Relaxed point defects in Cs2TlBiO3 (P213)

Each is one defect in a periodic cell, named by the atoms that it adds and removes. Nearby atoms may have rearranged, and its site needn't be the most stable one. Unless it was free, the lattice is the bulk crystal's, which may come from another functional.

Bi in place of one O atom (Bi9Cs16O23Tl8, charge +3), loosely relaxed in r2SCAN:
56
Lattice="9.157 9.157 0 9.157 0 -9.157 0 9.157 -9.157" pbc="T T T"
O 11.458 9.384 -16.057
Bi 11.399 11.454 -16.107
O 15.967 13.911 -16.116
Bi 16.212 15.963 -15.983
Cs 18.238 13.856 -13.873
O 16.065 16.155 -13.925
Cs 9.414 9.006 -13.722
Cs 13.754 9.129 -13.663
Cs 13.945 13.798 -13.695
Cs 13.728 18.186 -13.678
O 11.468 6.819 -13.611
O 11.455 15.889 -13.633
Cs 9.27 13.843 -13.435
Tl 6.907 6.952 -11.607
Bi 11.618 7.017 -11.559
Bi 11.63 16.162 -11.606
O 4.538 6.974 -11.456
O 4.639 11.444 -11.487
O 14.077 11.357 -11.451
O 7.051 4.467 -11.367
O 13.678 6.815 -11.389
O 11.51 9.087 -11.397
Bi 6.725 11.505 -11.36
O 6.987 13.563 -11.41
Tl 11.745 11.442 -11.081
Bi 16.091 11.581 -11.144
Cs 4.71 4.89 -9.493
Cs 9.277 5.063 -9.478
Cs 13.699 8.946 -9.298
O 6.877 11.239 -9.321
Cs 9.371 17.948 -9.302
Cs 4.557 9.233 -9.196
Cs 4.762 13.712 -9.237
Cs 9.27 9.265 -9.103
O 6.878 2.265 -8.978
Cs 9.129 13.594 -9.047
O 9.896 2.458 -8.572
O 12.174 11.722 -8.532
Tl 5.152 2.411 -7.259
Bi 8.288 2.344 -7.185
O 9.053 6.995 -7.066
O 9.239 11.391 -7.02
Tl 6.868 11.507 -6.958
O 9.123 16.022 -6.992
O 7.504 4.275 -6.833
Bi 7.124 6.418 -6.789
Tl 2.33 6.948 -6.811
Tl 11.466 6.892 -6.821
O 11.602 9.256 -6.801
Bi 11.256 11.288 -6.661
O 6.95 6.717 -4.782
Cs 9.152 8.955 -4.718
Cs 4.637 4.709 -4.367
Tl 2.334 2.201 -2.369
Tl 6.88 6.756 -2.359
O 11.359 9.068 -2.355

Bi in place of one O atom (Bi9Cs16O23Tl8, charge -1), loosely relaxed in r2SCAN:
56
Lattice="9.157 9.157 0 9.157 0 -9.157 0 9.157 -9.157" pbc="T T T"
Bi 11.819 11.106 -16.235
O 15.883 13.835 -16.114
O 18.159 15.987 -16.111
Bi 16.089 15.893 -15.978
Bi 9.213 11.566 -15.101
O 15.871 16.026 -13.917
Cs 13.737 13.767 -13.727
Cs 13.724 18.248 -13.71
Cs 13.523 9.019 -13.626
O 11.553 16.037 -13.631
Cs 9.197 8.49 -13.484
O 4.863 11.411 -11.664
O 13.817 11.376 -11.635
O 16.117 13.513 -11.6
Bi 11.593 16.199 -11.57
Tl 6.807 6.7 -11.516
Bi 11.55 6.821 -11.434
Tl 11.402 11.32 -11.426
Bi 15.88 11.458 -11.439
Bi 6.917 11.639 -11.416
O 6.98 13.72 -11.384
O 4.472 6.841 -11.314
O 11.314 8.882 -11.299
O 13.595 6.774 -11.16
Cs 4.707 9.228 -9.443
O 7.023 11.345 -9.351
O 16.038 11.304 -9.386
Cs 13.711 13.66 -9.392
Cs 13.591 9.258 -9.234
Cs 4.699 13.582 -9.245
Cs 9.001 4.502 -9.062
Cs 0.166 9.244 -9.086
O 2.391 11.491 -9.131
Cs 9.272 9.282 -9.034
O 11.483 11.579 -8.992
Cs 9.109 13.644 -9.047
O 2.782 8.984 -7.173
Tl 6.396 2.51 -7.067
O 6.492 4.984 -7.109
Tl 6.923 11.456 -6.969
Tl 11.357 6.95 -6.856
O 8.951 7.042 -6.915
Bi 11.416 11.408 -6.932
Tl 2.275 6.735 -6.825
Bi 6.864 6.993 -6.8
O 11.577 9.338 -6.811
O 9.336 11.522 -6.715
O 6.671 7.108 -4.72
Cs 9.29 9.202 -4.686
Cs 9.053 13.732 -4.693
Cs 4.723 4.706 -4.498
Cs 9.02 5.349 -4.308
O 2.349 6.618 -4.347
Tl 2.459 2.298 -2.305
Tl 6.734 6.95 -2.268
O 11.394 9.091 -2.31

Bi in place of one O atom (Bi9Cs16O23Tl8, charge +2, atomic moments summing to 0.7 μB), loosely relaxed in r2SCAN:
56
Lattice="9.157 9.157 0 9.157 0 -9.157 0 9.157 -9.157" pbc="T T T"
Cs 9.281 9.265 -18.29
Bi 11.61 11.508 -16.061
O 15.926 13.904 -16.101
O 18.191 16.09 -16.15
Bi 16.122 15.964 -15.961
O 11.254 9.5 -15.818
O 15.962 16.122 -13.898
Cs 4.594 9.159 -13.653
Cs 13.851 13.885 -13.692
Cs 9.252 8.716 -13.577
O 11.592 16.125 -13.53
Cs 9.305 14.34 -13.234
Bi 11.512 6.752 -11.567
O 13.778 11.341 -11.616
Tl 6.885 6.782 -11.518
Tl 11.388 11.229 -11.472
O 4.797 11.446 -11.538
O 16.03 13.516 -11.53
Bi 11.663 16.324 -11.47
O 13.571 6.678 -11.375
O 11.292 8.811 -11.374
Bi 15.83 11.459 -11.435
Bi 6.864 11.597 -11.36
O 7.035 13.67 -11.375
O 4.56 7.059 -11.232
Cs 13.58 13.727 -9.604
Cs 13.471 9.023 -9.407
O 16.027 11.301 -9.352
Cs 9.08 4.442 -9.314
O 6.994 11.295 -9.314
Cs 4.6 9.344 -9.218
Cs 4.733 13.661 -9.231
O 11.454 11.529 -9.115
Cs 9.23 9.19 -9.041
Cs 9.097 13.66 -9.043
O 11.417 2.501 -8.942
Tl 5.784 2.241 -7.39
Bi 11.359 11.368 -7.044
O 9.109 6.865 -6.879
O 11.612 9.315 -6.873
Tl 6.926 11.518 -6.949
Tl 11.526 6.949 -6.768
Tl 2.211 6.998 -6.845
O 9.292 11.464 -6.768
Bi 7.138 6.414 -6.734
O 7.355 4.231 -6.634
Bi 8.552 2.49 -6.143
O 6.839 6.844 -4.767
Cs 9.289 9.146 -4.71
Cs 9.038 13.744 -4.732
Cs 4.678 4.605 -4.45
O 2.259 6.627 -4.482
Cs 4.454 8.959 -4.523
Tl 2.438 2.36 -2.25
Tl 6.746 6.854 -2.299
O 2.227 0.047 -2.198

Bi in place of one Cs atom (Bi9Cs15O24Tl8, charge +2), loosely relaxed in r2SCAN:
56
Lattice="9.157 9.157 0 9.157 0 -9.157 0 9.157 -9.157" pbc="T T T"
Cs 9.23 9.231 -18.256
O 11.467 11.496 -18.215
Bi 11.346 11.338 -16.148
O 11.502 9.27 -16.013
O 9.28 11.479 -15.972
O 17.944 15.996 -15.913
Bi 15.903 15.831 -15.839
O 15.603 13.797 -15.545
Cs 9.254 9.132 -13.849
Cs 13.606 9.07 -13.693
O 11.984 15.594 -13.691
O 15.516 15.979 -13.738
O 11.409 6.802 -13.612
Bi 14.217 14.222 -13.262
O 13.804 11.903 -11.857
O 15.983 13.743 -11.946
Bi 11.647 15.906 -11.663
Bi 15.839 11.642 -11.557
Bi 11.526 7.021 -11.549
O 4.716 11.401 -11.531
O 7.002 13.591 -11.48
O 13.745 15.518 -11.485
O 11.578 17.948 -11.508
Tl 6.942 6.934 -11.388
O 11.377 9.092 -11.444
Tl 11.412 11.489 -11.423
O 13.576 6.843 -11.306
Bi 6.777 11.539 -11.297
O 15.998 11.57 -9.516
Cs 13.622 9.289 -9.289
Cs 4.616 13.611 -9.26
Cs 4.48 9.244 -9.202
O 6.866 11.401 -9.226
Cs 9.124 4.48 -9.063
Cs 13.777 13.621 -9.111
Cs 9.287 9.296 -9.029
O 11.49 11.588 -9.013
Cs 9.033 13.625 -9.035
Tl 6.914 2.359 -7.024
Bi 11.365 11.371 -6.95
O 6.794 4.713 -6.905
O 9.087 6.876 -6.908
Tl 11.484 6.9 -6.918
Bi 7.014 6.777 -6.778
Tl 2.135 6.908 -6.807
O 11.589 9.307 -6.819
Tl 6.886 11.408 -6.831
O 9.3 11.495 -6.727
Cs 9.069 4.621 -4.706
O 6.83 7.007 -4.727
Cs 9.276 9.04 -4.695
Cs 9.204 13.778 -4.696
Cs 13.64 9.215 -4.555
Cs 4.682 4.691 -4.473
Tl 2.361 2.138 -2.262
Tl 6.809 6.821 -2.341

Bi in place of one Cs atom (Bi9Cs15O24Tl8, charge +1, atomic moments summing to 0.6 μB), loosely relaxed in r2SCAN:
56
Lattice="9.157 9.157 0 9.157 0 -9.157 0 9.157 -9.157" pbc="T T T"
O 11.478 11.488 -18.191
Bi 11.368 11.316 -16.123
Bi 15.989 15.962 -16.058
O 11.504 9.246 -16.015
O 18.06 15.925 -15.994
O 9.305 11.482 -15.927
O 15.49 13.939 -15.418
Cs 9.199 9.051 -13.877
Cs 18.28 13.84 -13.84
Cs 13.602 9.018 -13.669
O 11.942 15.784 -13.749
O 15.584 16.025 -13.677
O 11.374 6.777 -13.605
Bi 14.334 14.349 -13.434
O 15.843 13.653 -11.941
Bi 11.637 15.964 -11.701
O 13.862 11.311 -11.555
Bi 11.499 6.958 -11.539
O 4.724 11.42 -11.539
Bi 15.893 11.534 -11.538
O 7.012 13.593 -11.521
O 11.513 18.01 -11.461
O 11.258 9.013 -11.385
Tl 11.467 11.401 -11.435
O 13.696 15.632 -11.435
O 13.559 6.837 -11.33
Tl 6.884 6.89 -11.315
Bi 6.778 11.55 -11.272
O 16.204 11.551 -9.505
Cs 13.637 9.25 -9.279
Cs 4.463 9.232 -9.219
O 6.827 11.471 -9.194
Cs 4.608 13.647 -9.242
Cs 13.817 13.556 -9.206
Cs 0.105 9.208 -9.107
Cs 9.052 13.674 -9.082
Cs 9.166 4.481 -9.042
Cs 9.255 9.322 -9.013
O 11.446 11.609 -9.029
Tl 6.945 2.346 -7.044
Bi 11.33 11.413 -6.969
O 6.8 4.718 -6.929
O 9.076 6.899 -6.933
Tl 11.478 6.951 -6.941
Bi 7.003 6.782 -6.799
Tl 2.189 6.875 -6.812
O 11.53 9.352 -6.817
Tl 6.854 11.503 -6.808
O 9.266 11.568 -6.72
Cs 9.08 4.645 -4.71
O 6.84 6.995 -4.744
Cs 9.284 9.044 -4.713
Cs 13.666 9.227 -4.581
Cs 4.7 4.684 -4.484
Tl 2.361 2.159 -2.253
Tl 6.804 6.824 -2.325

Bi in place of one Tl atom (Bi9Cs16O24Tl7, charge +2), loosely relaxed in r2SCAN:
56
Lattice="9.157 9.157 0 9.157 0 -9.157 0 9.157 -9.157" pbc="T T T"
Cs 9.248 9.251 -18.224
O 11.493 11.536 -18.181
Bi 11.354 11.355 -16.121
O 11.54 9.294 -15.976
O 15.866 13.9 -16
O 18.072 16.082 -16.043
O 9.292 11.496 -15.932
Bi 16.046 15.931 -15.862
Cs 9.297 9.132 -13.841
Cs 13.656 13.654 -13.814
O 6.746 6.949 -13.688
Cs 13.635 9.031 -13.658
O 11.381 6.746 -13.612
O 11.468 15.867 -13.572
O 6.949 4.626 -11.57
Bi 6.689 6.689 -11.627
Bi 11.517 6.944 -11.55
O 4.704 11.374 -11.576
O 13.904 11.464 -11.607
O 6.978 13.574 -11.494
Bi 11.607 16.045 -11.543
O 4.626 6.742 -11.369
O 11.307 9.007 -11.409
Tl 11.458 11.382 -11.402
Bi 6.767 11.516 -11.367
Bi 15.933 11.608 -11.42
O 11.429 18.071 -11.388
O 13.575 6.821 -11.333
O 16.077 11.433 -9.394
Cs 13.636 9.238 -9.278
O 6.9 11.309 -9.305
Cs 4.653 13.634 -9.284
Cs 4.474 9.293 -9.184
Cs 9.252 9.254 -9.064
Cs 9.034 13.633 -9.076
Cs 13.741 13.557 -9.132
Cs 9.13 4.476 -9.017
O 11.472 11.547 -9.032
O 9.008 6.907 -7.01
Bi 11.342 11.343 -6.974
Tl 6.921 2.343 -6.943
O 6.74 4.707 -6.942
Tl 11.382 6.911 -6.858
Tl 6.908 11.454 -6.933
Bi 6.945 6.77 -6.796
Tl 2.213 6.924 -6.818
O 11.548 9.283 -6.838
O 9.281 11.474 -6.763
Cs 9.186 13.747 -4.758
Cs 9.034 4.658 -4.68
O 6.826 6.976 -4.738
Cs 9.237 9.036 -4.678
Cs 13.556 9.182 -4.57
Cs 4.663 4.663 -4.496
Tl 6.803 6.8 -2.357
Tl 2.34 2.213 -2.235

Bi in place of one Tl atom (Bi9Cs16O24Tl7, charge +1, atomic moments summing to 0.5 μB), loosely relaxed in r2SCAN:
56
Lattice="9.157 9.157 0 9.157 0 -9.157 0 9.157 -9.157" pbc="T T T"
Cs 9.234 9.233 -18.216
O 11.501 11.546 -18.181
Bi 11.354 11.355 -16.123
O 18.122 16.072 -16.074
O 11.546 9.294 -15.983
O 15.879 13.872 -16.025
O 9.291 11.492 -15.931
Bi 16.06 15.933 -15.946
Cs 9.269 9.088 -13.854
Cs 13.721 13.715 -13.819
O 6.758 6.933 -13.692
Cs 13.636 9.026 -13.663
O 11.383 6.744 -13.605
O 11.45 15.869 -13.581
O 6.946 4.606 -11.551
O 4.711 11.37 -11.589
O 13.899 11.459 -11.608
Bi 6.689 6.702 -11.544
Bi 11.511 6.942 -11.545
O 6.977 13.573 -11.498
Bi 11.594 16.04 -11.547
O 11.302 9.005 -11.406
Tl 11.464 11.384 -11.398
Bi 6.773 11.513 -11.373
Bi 15.93 11.611 -11.408
O 11.417 18.07 -11.383
O 13.569 6.824 -11.339
O 13.742 15.891 -11.34
O 16.068 11.414 -9.375
Cs 13.645 9.232 -9.273
O 6.896 11.309 -9.311
Cs 4.677 13.651 -9.272
Cs 4.488 9.272 -9.19
Cs 9.234 9.243 -9.063
Cs 13.767 13.586 -9.133
Cs 9.016 13.652 -9.065
Cs 9.103 4.487 -9.018
O 11.474 11.558 -9.027
O 9.019 6.899 -6.993
Bi 11.343 11.347 -6.97
Tl 6.917 2.342 -6.937
O 6.745 4.703 -6.925
Tl 11.383 6.91 -6.859
Tl 6.903 11.468 -6.928
Bi 6.945 6.776 -6.824
Tl 2.212 6.917 -6.823
O 11.551 9.285 -6.842
O 9.282 11.467 -6.76
Cs 9.12 13.802 -4.766
Cs 9.022 4.672 -4.687
O 6.822 6.984 -4.747
Cs 9.231 9.029 -4.684
Cs 13.579 9.137 -4.567
Cs 4.675 4.684 -4.494
Tl 6.808 6.811 -2.341
Tl 2.346 2.205 -2.232
